Crystal record: Sr2MgIn3 (Cm)

The starting structure is a guess, made by putting other elements into another crystal's structure, and relaxing or resizing it with learned potentials.

r2SCAN: meta-GGA DFT (our DFT code), gave the structure
PBEsol: plane-wave DFT (our DFT code), relaxed for itself

Computing times, on virtual CPUs of a shared AMD EPYC server
Method | k-points | One run
r2SCAN (our DFT code) | 8×8×6 | 2.6 min on 1 CPU
PBEsol (our DFT code) | 8×8×6 | 96 s on 1 CPU
TPSS (VASP) | 8×8×6 | not given
OFR2 (VASP) | 8×8×6 | not given
HSE06 (our DFT code) | 7×7×5 | 75 s on 6 CPUs
One run is the wall time to compute the 6-atom cell from scratch, at fixed geometry with those k-points, plus any analysis of its bands, orbitals and charges, which differs between methods.

The plasma energy is the unscreened one, from the bands' slopes on the Fermi surface, which was sampled on a fine grid of its own, and not on the k-mesh. It is not the plasmon's energy, which is shifted by transitions between bands. Among metals that have been measured, Drude fits to optical data mostly come within 10% of such values for simple and noble metals. They are up to about 40% lower for transition metals and their compounds, and lower still for strongly correlated ones. The mean over directions is a root mean square. The resistivity is only the part that phonons cause in a perfect, ordered crystal, by the Boltzmann equation with harmonic phonons and no thermal expansion. In tests, half of 74 compounds measured 1.1 to 2 times r2SCAN's value, or 1.2 to 2.1 times PBEsol's, in part from their defects. A quarter measured more, carbides often several times as much, and a few about a third less than was computed. The mean over directions is the inverse of the mean conductivity, and is near a polycrystal's value.

{"space_group": "Cm (No. 8)", "abc_angstrom": [11.835, 5.054, 8.183], "angles": [90, 132.46, 90], "sites": [["Mg", "2a", 0.6228, 0, 0.8011], ["Sr", "2a", 0.9987, 0, 0.9979], ["Sr", "2a", 0.911, 0, 0.4053], ["In", "2a", 0.6142, 0, 0.4141], ["In", "2a", 0.2957, 0, 0.6017], ["In", "2a", 0.2905, 0, 0.9877]]}

At 0 K, r2SCAN finds no imaginary vibration in a supercell of 48 atoms.

Property | r2SCAN | PBEsol
Formation energy (eV/atom) | −0.518 | −0.434
Volume per atom (Å³) | 30.09 | 29.08
Resistivity from phonons at 300 K (mean over directions), in μΩ cm | 38.6 | 44.8
Drude plasma energy (mean over directions), in eV | 3.07 | 3.00

It has no band gap in r2SCAN. It has none in HSE06 either.